Relaxed structures from a DFT study of the etch step (*N)SiF3 + NH3(g) → *NH + SiF3(NH2)(g) (NH3 breaking the last Si-N back bond; once the site has reacted with 2 HF) on β-Si3N4(0001) with 6.0 NH2 and 6.0 NH per nm²

They can include metastable forms and reference structures, such as a clean host or a free molecule. Learned potentials proposed many of the starting structures, and made any amorphous part.

A slab (46 H, 68 N and 44 Si atoms), relaxed in r2SCAN+rVV10 with the first 60 atoms held:
158
Lattice="13.1581 0 0 -6.5791 11.3953 0 0 0 27.5" pbc="T T F"
H 10.91 0.98 6
H 6.86 1.36 6
H 1.97 1.46 6
H 4.33 4.77 6
H 0.28 5.16 6
H 8.55 5.26 6
H -2.25 8.57 6
H 6.86 8.96 6
H 1.97 9.06 6
H 4.55 1.87 6.36
H -0.66 2.73 6.36
H 9.27 3 6.36
H -2.03 5.66 6.36
H 5.92 6.52 6.36
H 2.69 6.8 6.36
H 4.55 9.46 6.36
H -0.66 10.32 6.36
H -3.89 10.6 6.36
N 8.77 0 7.2
Si 10.49 0.21 7.2
Si 7.73 1.38 7.2
Si 1.52 2.21 7.2
N -0.2 2.39 7.2
N 4.61 2.43 7.2
N 8.75 2.78 7.2
N 2.19 3.8 7.2
Si 3.91 4.01 7.2
Si 1.15 5.18 7.2
Si 8.1 6.01 7.2
N -1.97 6.22 7.2
N 6.38 6.19 7.2
N 2.17 6.58 7.2
N 8.768 7.6 7.2
Si -2.67 7.81 7.2
Si 7.73 8.98 7.2
Si 1.52 9.8 7.2
N -0.2 9.99 7.2
N 4.61 10.02 7.2
N -4.41 10.38 7.2
N 4.39 0 8.65
N 10.98 1.02 8.65
N 1.97 1.37 8.65
N 6.78 1.41 8.65
Si 5.06 1.59 8.65
Si -1.15 2.42 8.65
Si 9.25 3.59 8.65
N -2.19 3.8 8.65
N 4.41 4.82 8.65
N 0.2 5.2 8.65
N 8.55 5.17 8.65
Si -1.52 5.39 8.65
Si 5.43 6.22 8.65
Si 2.67 7.38 8.65
N 4.39 7.6 8.65
N -2.17 8.62 8.65
N 1.97 8.97 8.65
N 6.78 9 8.65
Si 5.06 9.19 8.65
Si -1.15 10.02 8.65
Si -3.91 11.18 8.65
N 8.769 0.005 10.128
Si 10.489 0.203 10.103
Si 7.739 1.397 10.101
Si 1.501 2.215 10.09
N -0.223 2.39 10.103
N 4.63 2.419 10.097
N 8.761 2.799 10.1
Si 3.92 4.002 10.112
Si 1.159 5.187 10.114
Si 8.088 6.002 10.103
N -1.953 6.212 10.099
N 6.364 6.19 10.094
N 2.181 6.59 10.099
N 8.774 7.59 10.132
Si -2.663 7.796 10.103
Si 7.737 8.977 10.103
Si 1.51 9.81 10.099
N -0.214 9.985 10.095
N 4.618 10.014 10.096
N -4.389 10.366 10.091
N 2.198 3.801 10.155
N 2.031 1.338 11.448
Si 5.077 1.573 11.546
Si -3.886 11.166 11.545
N 10.976 1.004 11.557
N 6.794 1.423 11.558
Si -1.166 2.403 11.576
Si 9.253 3.605 11.564
N 4.424 4.803 11.573
N 0.225 5.218 11.579
N 8.541 5.18 11.56
Si -1.498 5.388 11.564
Si 5.424 6.217 11.556
Si 2.675 7.412 11.552
N 4.393 7.606 11.646
N -2.168 8.6 11.556
N 1.96 8.981 11.552
N 6.802 9.029 11.562
Si 5.081 9.196 11.56
Si -1.147 9.991 11.559
N -2.183 3.802 11.665
N -2.17 11.377 11.662
H 2.443 1.975 12.12
N 4.502 2.436 12.914
N 8.75 2.73 12.944
N 6.44 6.248 12.924
N -2.029 6.256 12.938
N 2.179 6.557 12.944
N -0.15 9.988 12.945
N 4.567 10.062 12.941
Si 10.466 0.235 13.028
Si 7.724 1.365 13.016
H 0.537 1.681 13.029
N -0.248 2.314 13.001
Si 8.128 6.032 13.013
Si -2.679 7.836 13.024
Si 7.726 8.991 13.032
Si 1.545 9.8 13.02
N -4.419 10.371 12.965
Si 3.957 4.054 13.065
Si 1.14 5.206 13.057
N -4.382 7.624 13.185
N 2.179 11.392 13.174
N 2.266 3.949 13.358
H 9.506 2.665 13.625
H 1.897 3.041 13.585
H -2.47 5.624 13.606
H 2.932 6.534 13.629
H 6.093 6.915 13.612
H 4.179 9.427 13.636
H -0.51 10.643 13.636
H 4.32 1.814 13.692
H -0.236 3.083 13.659
H -3.688 10.347 13.674
N 6.715 1.323 14.429
N 0.106 5.106 14.432
N 8.683 5.198 14.423
N -2.231 8.726 14.438
N 6.72 8.899 14.437
N 2.111 8.987 14.438
N 10.824 1.116 14.469
H 8.398 4.237 14.545
N 4.525 4.89 14.455
H -0.642 5.777 14.524
H 11.767 1.438 14.618
H 6.173 2.155 14.618
H 5.5 5.109 14.576
H 1.778 8.048 14.604
H -1.246 8.882 14.595
H 6.084 9.669 14.586
H 10.392 0.755 15.307
H 7.221 1.049 15.261
H 4.045 4.693 15.319
H 0.585 4.945 15.306
H 8.618 5.722 15.283
H -2.69 8.408 15.281
H 7.232 8.688 15.283
H 2.071 9.546 15.279

A slab (46 H, 68 N and 44 Si atoms), relaxed in r2SCAN+rVV10 with the first 60 atoms held:
158
Lattice="13.1581 0 0 -6.5791 11.3953 0 0 0 27.5" pbc="T T F"
H 10.91 0.98 6
H 6.86 1.36 6
H 1.97 1.46 6
H 4.33 4.77 6
H 0.28 5.16 6
H 8.55 5.26 6
H -2.25 8.57 6
H 6.86 8.96 6
H 1.97 9.06 6
H 4.55 1.87 6.36
H -0.66 2.73 6.36
H 9.27 3 6.36
H -2.03 5.66 6.36
H 5.92 6.52 6.36
H 2.69 6.8 6.36
H 4.55 9.46 6.36
H -0.66 10.32 6.36
H -3.89 10.6 6.36
N 8.77 0 7.2
Si 10.49 0.21 7.2
Si 7.73 1.38 7.2
Si 1.52 2.21 7.2
N -0.2 2.39 7.2
N 4.61 2.43 7.2
N 8.75 2.78 7.2
N 2.19 3.8 7.2
Si 3.91 4.01 7.2
Si 1.15 5.18 7.2
Si 8.1 6.01 7.2
N -1.97 6.22 7.2
N 6.38 6.19 7.2
N 2.17 6.58 7.2
N 8.768 7.6 7.2
Si -2.67 7.81 7.2
Si 7.73 8.98 7.2
Si 1.52 9.8 7.2
N -0.2 9.99 7.2
N 4.61 10.02 7.2
N -4.41 10.38 7.2
N 4.39 0 8.65
N 10.98 1.02 8.65
N 1.97 1.37 8.65
N 6.78 1.41 8.65
Si 5.06 1.59 8.65
Si -1.15 2.42 8.65
Si 9.25 3.59 8.65
N -2.19 3.8 8.65
N 4.41 4.82 8.65
N 0.2 5.2 8.65
N 8.55 5.17 8.65
Si -1.52 5.39 8.65
Si 5.43 6.22 8.65
Si 2.67 7.38 8.65
N 4.39 7.6 8.65
N -2.17 8.62 8.65
N 1.97 8.97 8.65
N 6.78 9 8.65
Si 5.06 9.19 8.65
Si -1.15 10.02 8.65
Si -3.91 11.18 8.65
N 8.772 0.011 10.123
Si 10.492 0.205 10.105
Si 7.739 1.4 10.102
Si 1.506 2.211 10.088
N -0.221 2.399 10.096
N 4.636 2.422 10.095
N 8.762 2.8 10.1
Si 3.917 3.999 10.111
Si 1.158 5.183 10.114
Si 8.084 5.999 10.106
N -1.946 6.212 10.102
N 6.356 6.181 10.102
N 2.174 6.593 10.1
N 8.772 7.587 10.131
Si -2.664 7.794 10.103
Si 7.738 8.977 10.103
Si 1.511 9.819 10.095
N -0.213 9.982 10.094
N 4.619 10.015 10.097
N -4.385 10.363 10.09
N 2.197 3.801 10.154
N 2.051 1.338 11.433
Si 5.075 1.568 11.543
Si 2.67 7.429 11.54
N 1.97 9 11.546
Si -3.882 11.169 11.544
N 10.977 1.004 11.565
N 6.795 1.414 11.555
Si -1.162 2.397 11.566
Si 9.256 3.604 11.565
N 4.388 4.806 11.581
N 0.234 5.193 11.59
N 8.539 5.178 11.562
Si -1.493 5.385 11.569
Si 5.411 6.208 11.565
N -2.172 8.598 11.556
N 6.799 9.027 11.561
Si 5.08 9.197 11.562
Si -1.146 9.985 11.559
N -2.177 3.798 11.663
N 4.389 7.606 11.652
N -2.166 11.369 11.661
H 2.287 1.957 12.202
N 4.533 2.436 12.911
N 8.745 2.73 12.942
N 6.427 6.232 12.938
N -2.028 6.258 12.938
N 2.135 6.613 12.938
N -0.151 9.973 12.947
N 4.564 10.067 12.944
Si 10.456 0.239 13.034
H 0.224 1.291 12.969
Si 7.716 1.367 13.02
N -0.184 2.225 12.976
H 0.626 2.835 12.969
Si 8.123 6.026 13.017
Si -2.686 7.834 13.024
Si 7.723 8.991 13.031
Si 1.544 9.8 13.022
N -4.431 10.378 12.963
Si 3.937 4.025 13.069
Si 1.141 5.247 13.083
N -4.39 7.621 13.181
N 2.176 11.393 13.182
N 2.221 3.913 13.334
H 9.501 2.66 13.625
H -2.448 5.628 13.621
H 6.095 6.916 13.617
H 4.195 9.428 13.645
H -0.511 10.63 13.637
H 4.359 1.823 13.697
H 2.823 6.701 13.676
H -3.712 10.369 13.684
H 2.054 3.442 14.219
N 10.856 1.16 14.43
N 6.715 1.318 14.435
N 8.685 5.195 14.426
N -2.244 8.723 14.439
N 6.717 8.896 14.437
H 11.757 1.617 14.487
H 8.389 4.237 14.549
N 4.53 4.671 14.545
N 0.239 5.3 14.544
H -0.526 5.962 14.522
N 2.1 8.996 14.457
H 6.168 2.143 14.645
H 5.472 5.034 14.566
H -1.262 8.891 14.599
H 6.096 9.677 14.598
H 1.671 8.113 14.693
H -0.13 4.411 14.861
H 3.915 5.21 15.134
H 10.492 0.846 15.316
H 7.218 1.02 15.26
H 8.609 5.72 15.285
H -2.703 8.407 15.282
H 7.233 8.676 15.279
H 2.111 9.605 15.264

A molecule (3 F, 2 H, 1 N and 1 Si atoms), relaxed in r2SCAN+rVV10:
7
pbc="F F F"
Si -0.554 0.22 -0.176
F -1.405 -0.86 -0.947
F -0.394 1.429 -1.167
F -1.426 0.643 1.061
N 0.955 -0.27 0.346
H 1.746 -0.31 -0.274
H 1.078 -0.852 1.156
